Relaxed structures from a DFT study of CH3CO adsorbed on Si-terminated CoSi2(111)

They can include metastable forms and reference structures, such as a clean host or a free molecule. Learned potentials proposed many of the starting structures, and made any amorphous part.

A slab (C2Co36H3OSi72), relaxed in rev-vdW-DF2 with the first 54 atoms held:
114
Lattice="11.3475 0 0 -5.6737 9.8272 0 0 0 27.5" pbc="T T F"
Si 0 2.184 6
Si 3.783 2.184 6
Si 7.565 2.184 6
Si -1.891 5.46 6
Si 1.891 5.46 6
Si 5.674 5.46 6
Si -3.782 8.735 6
Si 0 8.735 6
Si 3.783 8.735 6
Co 1.891 1.092 6.772
Co 5.674 1.092 6.772
Co 9.456 1.092 6.772
Co 0 4.368 6.772
Co 3.783 4.368 6.772
Co 7.565 4.368 6.772
Co -1.891 7.643 6.772
Co 1.891 7.643 6.772
Co 5.674 7.643 6.772
Si 0 0 7.544
Si 3.783 0 7.544
Si 7.565 0 7.544
Si -1.891 3.276 7.544
Si 1.891 3.276 7.544
Si 5.674 3.276 7.544
Si -3.783 6.552 7.544
Si 0 6.552 7.544
Si 3.783 6.552 7.544
Si 1.891 1.092 9.088
Si 5.674 1.092 9.088
Si 9.456 1.092 9.088
Si 0 4.368 9.088
Si 3.783 4.368 9.088
Si 7.565 4.368 9.088
Si -1.891 7.643 9.088
Si 1.891 7.643 9.088
Si 5.674 7.643 9.088
Co 0 0 9.861
Co 3.783 0 9.861
Co 7.565 0 9.861
Co -1.891 3.276 9.861
Co 1.891 3.276 9.861
Co 5.674 3.276 9.861
Co -3.783 6.552 9.861
Co 0 6.552 9.861
Co 3.783 6.552 9.861
Si 0 2.184 10.633
Si 3.783 2.184 10.633
Si 7.565 2.184 10.633
Si -1.891 5.46 10.633
Si 1.891 5.46 10.633
Si 5.674 5.46 10.633
Si -3.782 8.735 10.633
Si 0 8.735 10.633
Si 3.783 8.735 10.633
Si -1.863 3.255 12.187
Si 1.922 3.258 12.189
Si 5.704 3.273 12.197
Si -3.753 6.534 12.184
Si 0.032 6.537 12.187
Si 3.818 6.539 12.193
Si -5.645 9.803 12.193
Si -1.874 9.802 12.197
Si 1.928 9.806 12.192
Co 0.029 2.166 12.93
Co 3.81 2.168 12.935
Co 7.592 2.164 12.93
Co -1.861 5.442 12.928
Co 1.921 5.443 12.93
Co 0.03 8.721 12.929
Co 3.813 8.717 12.948
Co 5.703 5.463 12.961
Co -3.771 8.708 12.961
Si 1.913 1.075 13.711
Si 5.696 1.079 13.707
Si 9.481 1.081 13.713
Si 0.027 4.352 13.696
Si 3.808 4.357 13.711
Si 7.59 4.358 13.695
Si -1.871 7.626 13.694
Si 1.913 7.627 13.713
Si 5.688 7.635 13.774
Si 0.023 2.185 15.233
Si 7.592 2.172 15.242
Si -1.838 5.429 15.234
Si 1.902 5.439 15.233
Si 0.023 8.717 15.242
Si 3.808 2.168 15.252
Si 5.705 5.48 15.285
Si -3.785 8.697 15.285
Si 3.799 8.725 15.264
Co 1.916 1.072 16.013
Co 5.701 1.076 16.012
Co 9.474 1.08 16.021
Co 0.033 4.348 16.005
Co 3.812 4.356 16.012
Co 7.59 4.361 15.985
Co -1.873 7.624 15.985
Co 1.91 7.634 16.021
Co 5.654 7.654 16.22
Si 0.023 0.081 16.679
Si -1.877 3.274 16.69
Si 1.913 3.263 16.698
Si 5.701 3.257 16.666
Si -3.682 6.494 16.724
Si 0.008 6.54 16.689
Si 3.723 6.491 16.678
Si -1.862 9.813 16.666
Si 1.896 9.824 16.701
C 5.955 7.479 18.063
O 7.068 6.838 18.374
H 4.266 8.453 19.008
C 5.187 7.918 19.271
H 4.942 7.031 19.881
H 5.829 8.566 19.891

A slab (C2Co36H3OSi72), relaxed in rev-vdW-DF2 with the first 54 atoms held:
114
Lattice="11.3475 0 0 -5.6737 9.8272 0 0 0 27.5" pbc="T T F"
Si 0 2.184 6
Si 3.783 2.184 6
Si 7.565 2.184 6
Si -1.891 5.46 6
Si 1.891 5.46 6
Si 5.674 5.46 6
Si -3.782 8.735 6
Si 0 8.735 6
Si 3.783 8.735 6
Co 1.891 1.092 6.772
Co 5.674 1.092 6.772
Co 9.456 1.092 6.772
Co 0 4.368 6.772
Co 3.783 4.368 6.772
Co 7.565 4.368 6.772
Co -1.891 7.643 6.772
Co 1.891 7.643 6.772
Co 5.674 7.643 6.772
Si 0 0 7.544
Si 3.783 0 7.544
Si 7.565 0 7.544
Si -1.891 3.276 7.544
Si 1.891 3.276 7.544
Si 5.674 3.276 7.544
Si -3.783 6.552 7.544
Si 0 6.552 7.544
Si 3.783 6.552 7.544
Si 1.891 1.092 9.088
Si 5.674 1.092 9.088
Si 9.456 1.092 9.088
Si 0 4.368 9.088
Si 3.783 4.368 9.088
Si 7.565 4.368 9.088
Si -1.891 7.643 9.088
Si 1.891 7.643 9.088
Si 5.674 7.643 9.088
Co 0 0 9.861
Co 3.783 0 9.861
Co 7.565 0 9.861
Co -1.891 3.276 9.861
Co 1.891 3.276 9.861
Co 5.674 3.276 9.861
Co -3.783 6.552 9.861
Co 0 6.552 9.861
Co 3.783 6.552 9.861
Si 0 2.184 10.633
Si 3.783 2.184 10.633
Si 7.565 2.184 10.633
Si -1.891 5.46 10.633
Si 1.891 5.46 10.633
Si 5.674 5.46 10.633
Si -3.782 8.735 10.633
Si 0 8.735 10.633
Si 3.783 8.735 10.633
Si -1.856 3.263 12.193
Si 1.921 3.259 12.184
Si 5.706 3.262 12.187
Si -3.746 6.53 12.192
Si 0.028 6.528 12.193
Si 3.8 6.527 12.197
Si -5.644 9.824 12.197
Si -1.863 9.806 12.187
Si 1.922 9.81 12.189
Co 3.813 2.167 12.928
Co 7.595 2.168 12.93
Co -1.861 5.442 12.948
Co 5.704 5.446 12.93
Co -3.755 8.716 12.93
Co 0.029 8.718 12.93
Co 3.809 8.72 12.935
Co 0.029 2.187 12.961
Co 1.903 5.433 12.961
Si 1.916 1.083 13.695
Si 5.7 1.077 13.696
Si 9.482 1.081 13.711
Si 3.803 4.351 13.695
Si 7.587 4.352 13.713
Si -1.867 7.633 13.713
Si 1.913 7.627 13.711
Si 5.696 7.63 13.708
Si 0.014 4.36 13.774
Si 3.835 2.154 15.234
Si 7.575 2.163 15.233
Si 5.697 5.442 15.242
Si -3.756 8.724 15.242
Si 0.023 8.737 15.233
Si 0.031 2.205 15.285
Si 1.888 5.423 15.285
Si -1.875 5.45 15.264
Si 3.808 8.72 15.252
Co 1.916 1.086 15.985
Co 5.707 1.073 16.005
Co 9.485 1.08 16.013
Co 3.8 4.349 15.985
Co 7.584 4.358 16.021
Co -1.874 7.632 16.021
Co 1.916 7.624 16.013
Co 5.7 7.628 16.012
Co -0.02 4.38 16.22
Si 1.991 3.218 16.725
Si 9.397 3.216 16.679
Si 5.681 3.264 16.69
Si -3.778 6.549 16.701
Si 3.811 6.537 16.666
Si 0.022 6.633 16.679
Si -5.647 9.809 16.666
Si -1.877 9.826 16.69
Si 1.913 9.815 16.698
C 0.281 4.206 18.064
O 1.393 3.564 18.374
H -1.411 5.175 19.01
C -0.483 4.65 19.272
H -0.716 3.77 19.895
H 0.159 5.312 19.879
